Relaxed surfaces of Be2Ge3O8 (Pmn21)

Miller indices refer to the conventional cell with roughly a = 2.8 Å, b = 35.3 Å, c = 4.4 Å. A slab's termination, or an adsorbate's site, needn't be the most stable one. Unless it was free, the lattice is the bulk crystal's, which may come from another functional.

A (010) slab (8 Be, 12 Ge and 32 O atoms), relaxed in r2SCAN with the first 39 atoms held:
52
Lattice="2.8364 0 0 0 4.4621 0 0 0 48.9794" pbc="T T F"
O 0 1.353 11.412
Ge 1.418 2.196 12.29
O 0 3.04 13.163
O 1.418 0.811 13.621
Ge 0 4.425 14.493
O 1.418 3.576 15.362
O 0 1.344 15.828
Ge 1.418 2.195 16.697
O 0 3.045 17.565
O 1.418 0.814 18.033
Ge 0 4.426 18.901
O 1.418 3.575 19.769
O 0 1.345 20.236
Ge 1.418 2.194 21.105
O 0 3.042 21.976
O 1.418 0.809 22.435
Ge 0 4.427 23.308
O 1.418 3.584 24.186
O 0 1.36 24.626
Ge 1.418 2.191 25.508
O 0 3.02 26.404
O 1.418 0.767 26.792
Ge 0 4.437 27.701
O 1.418 3.639 28.647
O 0 1.46 28.898
Ge 1.418 2.155 29.883
O 1.418 0.722 30.982
O 0 2.928 30.956
Be 0 0.091 31.351
Be 0 2.769 32.812
O 0 4.375 32.981
O 1.418 2.181 33.461
Be 1.418 0.505 33.591
Be 1.418 2.749 35.059
O 1.418 4.432 35.168
O 0 2.201 35.759
Be 0 0.518 35.868
Be 0 2.736 37.337
O 0 4.412 37.467
O 0 1.599 6.905
Ge 1.418 2.115 7.887
O 0 3.187 8.673
O 1.418 0.875 9.246
Ge 0 4.424 10.078
O 1.418 3.581 10.948
O 1.418 2.182 38.015
Be 1.418 0.512 38.114
Be 1.418 2.132 39.676
O 1.418 0.47 39.768
O 0 2.637 40.303
Ge 0 4.273 41.044
O 1.418 4.366 42.125

A (010) slab (8 Be, 12 Ge and 32 O atoms), relaxed in r2SCAN:
52
Lattice="2.8364 0 0 0 4.4621 0 0 0 48.7625" pbc="T T F"
O 1.418 0.577 6.843
Ge 0 0.057 7.824
O 1.418 3.446 8.607
O 0 1.296 9.186
Ge 1.418 2.211 10.015
O 0 3.06 10.88
O 1.418 0.828 11.357
Ge 0 4.441 12.223
O 1.418 3.592 13.096
O 0 1.37 13.546
Ge 1.418 2.204 14.425
O 0 3.035 15.318
O 1.418 0.782 15.71
Ge 0 4.451 16.619
O 1.418 3.652 17.564
O 0 1.474 17.816
Ge 1.418 2.169 18.8
O 1.418 0.736 19.899
O 0 2.943 19.873
Be 0 0.106 20.269
Be 0 2.783 21.729
O 0 4.39 21.898
O 1.418 2.196 22.378
Be 1.418 0.52 22.508
Be 1.418 2.764 23.977
O 1.418 4.448 24.086
O 0 2.216 24.677
Be 0 0.533 24.786
Be 0 2.751 26.254
O 0 4.427 26.385
O 1.418 2.159 26.864
Be 1.418 0.552 27.033
Be 1.418 2.337 28.494
O 1.418 0.712 28.89
O 0 2.968 28.864
Ge 0 4.401 29.962
O 1.418 3.705 30.947
O 0 1.421 31.198
Ge 1.418 2.22 32.144
O 0 3.013 33.052
O 1.418 0.804 33.444
Ge 0 4.435 34.337
O 1.418 3.601 35.217
O 0 1.361 35.666
Ge 1.418 2.21 36.539
O 0 3.059 37.405
O 1.418 0.829 37.883
Ge 0 4.442 38.747
O 1.418 3.527 39.576
O 0 1.215 40.155
Ge 1.418 2.288 40.939
O 0 2.808 41.92

A (001) slab (24 Be, 36 Ge and 96 O atoms), relaxed in r2SCAN with the first 61 atoms held:
156
Lattice="2.8364 0 0 0 35.3302 0 0 0 26.7556" pbc="T T F"
O 0 8.993 10.835
O 0 0.234 10.881
O 0 4.636 10.876
O 0 26.725 10.856
O 0 31.153 10.879
O 1.418 2.437 11.413
O 1.418 6.827 11.427
O 1.418 28.943 11.421
O 1.418 33.36 11.412
O 1.418 11.1 11.527
O 1.418 24.482 11.476
Ge 0 12.084 12.223
O 0 15.662 12.249
O 0 20.148 12.212
Ge 0 3.306 12.262
Ge 0 7.71 12.259
O 1.418 17.96 12.269
Ge 0 25.428 12.274
Ge 0 29.821 12.264
Ge 0 34.228 12.262
Be 0 21.778 12.39
Be 1.418 15.013 12.836
Be 0 17.261 12.817
Be 1.418 19.538 12.804
O 1.418 13.157 12.996
O 1.418 22.147 13.021
O 1.418 4.177 13.11
O 1.418 8.605 13.087
O 1.418 26.337 13.066
O 1.418 30.694 13.107
O 1.418 35.096 13.112
O 0 1.971 13.643
O 0 32.893 13.644
O 0 6.387 13.652
O 0 10.849 13.707
O 0 28.503 13.658
O 0 24.231 13.758
O 1.418 15.182 14.443
Ge 1.418 1.102 14.493
Ge 1.418 5.509 14.495
Ge 1.418 9.902 14.505
O 0 17.37 14.5
O 1.418 19.668 14.48
Ge 1.418 23.246 14.454
Ge 1.418 27.621 14.49
Ge 1.418 32.024 14.493
Be 1.418 13.552 14.621
Be 0 15.792 15.035
Be 1.418 18.07 15.048
Be 0 20.317 15.068
O 0 22.173 15.227
O 0 0.234 15.344
O 0 4.636 15.339
O 0 8.993 15.297
O 0 13.183 15.252
O 0 26.725 15.318
O 0 31.153 15.341
O 1.418 2.437 15.875
O 1.418 6.827 15.89
O 1.418 28.943 15.883
O 1.418 33.36 15.874
O 1.418 11.42 6.842
O 1.418 24.835 6.815
O 1.418 2.682 6.855
O 1.418 7.072 6.855
O 1.418 29.206 6.853
O 1.418 33.61 6.854
O 1.418 17.76 7.358
Be 1.418 19.298 7.405
O 0 20.041 7.385
Be 0 17.057 7.502
O 0 15.513 7.744
Ge 0 3.23 7.822
Ge 0 7.642 7.814
Ge 0 12.04 7.779
Ge 0 25.338 7.797
Ge 0 29.732 7.825
Ge 0 34.147 7.825
Be 0 21.396 8.039
Be 1.418 15.084 8.306
O 1.418 13.176 8.483
O 1.418 22.047 8.466
O 1.418 4.298 8.596
O 1.418 8.71 8.576
O 1.418 26.452 8.554
O 1.418 30.826 8.589
O 1.418 35.225 8.597
O 0 2.024 9.223
O 0 6.43 9.223
O 0 10.845 9.227
O 0 24.199 9.224
O 0 28.562 9.241
O 0 32.952 9.228
Ge 1.418 23.15 9.924
Ge 1.418 1.1 10.027
Ge 1.418 5.512 10.026
Ge 1.418 9.912 10.03
O 1.418 15.181 9.978
Ge 1.418 27.591 10.007
Ge 1.418 32.013 10.022
Be 1.418 13.607 10.131
O 0 17.377 10.128
O 1.418 19.627 10.087
Be 1.418 18.025 10.422
Be 0 15.848 10.491
Be 0 19.965 10.6
O 0 13.152 10.776
O 0 22.298 10.786
O 1.418 11.103 16.036
O 1.418 24.453 16.041
Ge 0 3.31 16.709
Ge 0 7.711 16.698
Ge 0 12.114 16.693
O 1.418 17.984 16.698
O 0 20.171 16.703
Ge 0 25.468 16.734
Ge 0 29.839 16.702
Ge 0 34.237 16.708
O 0 15.718 16.807
Be 0 21.811 16.834
Be 1.418 19.492 16.899
Be 0 17.308 17.348
Be 1.418 15.078 17.405
O 1.418 4.235 17.533
O 1.418 8.663 17.518
O 1.418 13.202 17.536
O 1.418 22.131 17.519
O 1.418 30.739 17.536
O 1.418 35.149 17.536
O 1.418 26.34 17.576
O 0 2.107 18.154
O 0 6.533 18.159
O 0 28.621 18.158
O 0 33.023 18.153
O 0 11.019 18.27
O 0 24.285 18.471
Ge 1.418 1.033 18.921
Ge 1.418 5.444 18.917
Ge 1.418 9.821 18.926
O 0 17.979 18.873
Ge 1.418 31.959 18.922
O 1.418 15.385 19.019
Ge 1.418 23.166 18.958
Ge 1.418 27.597 18.963
Be 1.418 13.196 19.194
Be 1.418 18.489 19.327
Be 0 14.927 19.494
O 0 13.411 19.81
O 0 0.495 19.899
O 0 4.913 19.897
O 0 9.271 19.893
O 1.418 19.992 19.893
O 0 22.293 19.886
O 0 27.055 19.943
O 0 31.408 19.896
Be 0 20.68 19.96
